Relaxed structures from a DFT study of the aqueous cleavage of the Ge-Sn bond of GeH3-SnH3 (a cluster model of GeSn) by HF2⁻; 3 further explicit waters

They can include metastable forms and fragments. Learned potentials proposed many of the starting structures.

The reactants' complex (2 F, 1 Ge, 13 H, 3 O and 1 Sn atoms, charge -1, singlet), relaxed in B3LYP-D4 in a continuum of water:
20
pbc="F F F"
Ge 0.772 -1.869 0.727
Sn -1.096 -1.179 2.414
F 2.354 1.109 -2.347
F 1.934 2.436 -0.535
O -1.769 0.362 -1.135
O 0.164 -0.385 -3.022
O -0.487 2.169 0.484
H 1.856 -2.711 1.435
H 0.184 -2.717 -0.419
H 1.45 -0.628 0.119
H -2.615 -1.039 1.621
H -0.746 0.343 3.135
H -1.266 -2.332 3.676
H 2.153 1.756 -1.459
H -2.06 -0.371 -0.571
H -1.32 0.991 -0.516
H -0.511 -0.149 -2.347
H 0.954 0.144 -2.777
H 0.436 2.26 0.136
H -0.387 1.811 1.38

The products' complex (2 F, 1 Ge, 13 H, 3 O and 1 Sn atoms, charge -1, singlet), relaxed in B3LYP-D4 in a continuum of water:
20
pbc="F F F"
Ge -1.621 0.794 -1.523
Sn 2.707 0.352 0.956
F -2.239 2.073 -0.119
F -0.959 -0.542 -2.852
O -0.887 -1.804 1.29
O -1.181 0.927 2.04
O 0.368 -2.187 -1.234
H -2.122 1.716 -2.639
H -0.191 0.95 -1.003
H -2.563 -0.267 -0.949
H 4.319 0.842 1.272
H 2.587 -0.168 -0.671
H 2.283 -0.932 2.003
H -0.099 -1.615 -1.893
H -0.972 -0.846 1.483
H -0.461 -1.864 0.408
H -0.266 1.249 2.056
H -1.595 1.409 1.282
H 1.655 1.678 1.214
H 1.234 -1.764 -1.121

An intermediate (2 F, 1 Ge, 13 H, 3 O and 1 Sn atoms, charge -1, singlet), relaxed in B3LYP-D4 in a continuum of water:
20
pbc="F F F"
Ge 1.413 0.194 -1.306
Sn -0.639 3.057 -2.112
F 2.227 -1.489 -0.583
F -1.554 -2.445 0.08
O 0.544 -2.328 1.213
O -0.019 -0.008 2.517
O -2.054 0.23 0.694
H 2.6 0.398 -2.253
H 0.189 -0.585 -1.787
H 1.44 0.829 0.083
H -0.169 3.589 -0.457
H 0.7 1.73 -2.012
H -1.802 1.864 -1.411
H -0.62 -2.422 0.566
H 0.43 -1.516 1.776
H 1.234 -2.071 0.539
H -0.743 0.199 1.874
H 0.684 0.628 2.311
H -1.974 -0.679 0.339
H -1.888 0.823 -0.07

An intermediate (2 F, 1 Ge, 13 H, 3 O and 1 Sn atoms, charge -1, singlet), relaxed in B3LYP-D4 in a continuum of water:
20
pbc="F F F"
Ge -1.979 -1.174 -0.001
Sn 3.938 -0.251 0.944
F -1.069 -2.46 -1.035
F -1.244 2.447 0.492
O 0.729 1.528 -0.497
O 1.021 -0.837 -1.812
O -3.072 0.592 1.213
H -3.173 -2.026 0.425
H -0.865 -0.941 1.016
H -2.18 -0.161 -1.124
H 2.915 -1.415 -0.003
H 4.249 0.711 -0.551
H 2.477 0.769 1.313
H -0.4 2.009 0.059
H 1.402 1.315 0.195
H 0.663 0.686 -1.024
H 1.764 -1.074 -1.213
H 0.333 -1.51 -1.623
H -3.051 0.442 2.171
H -2.46 1.346 1.054
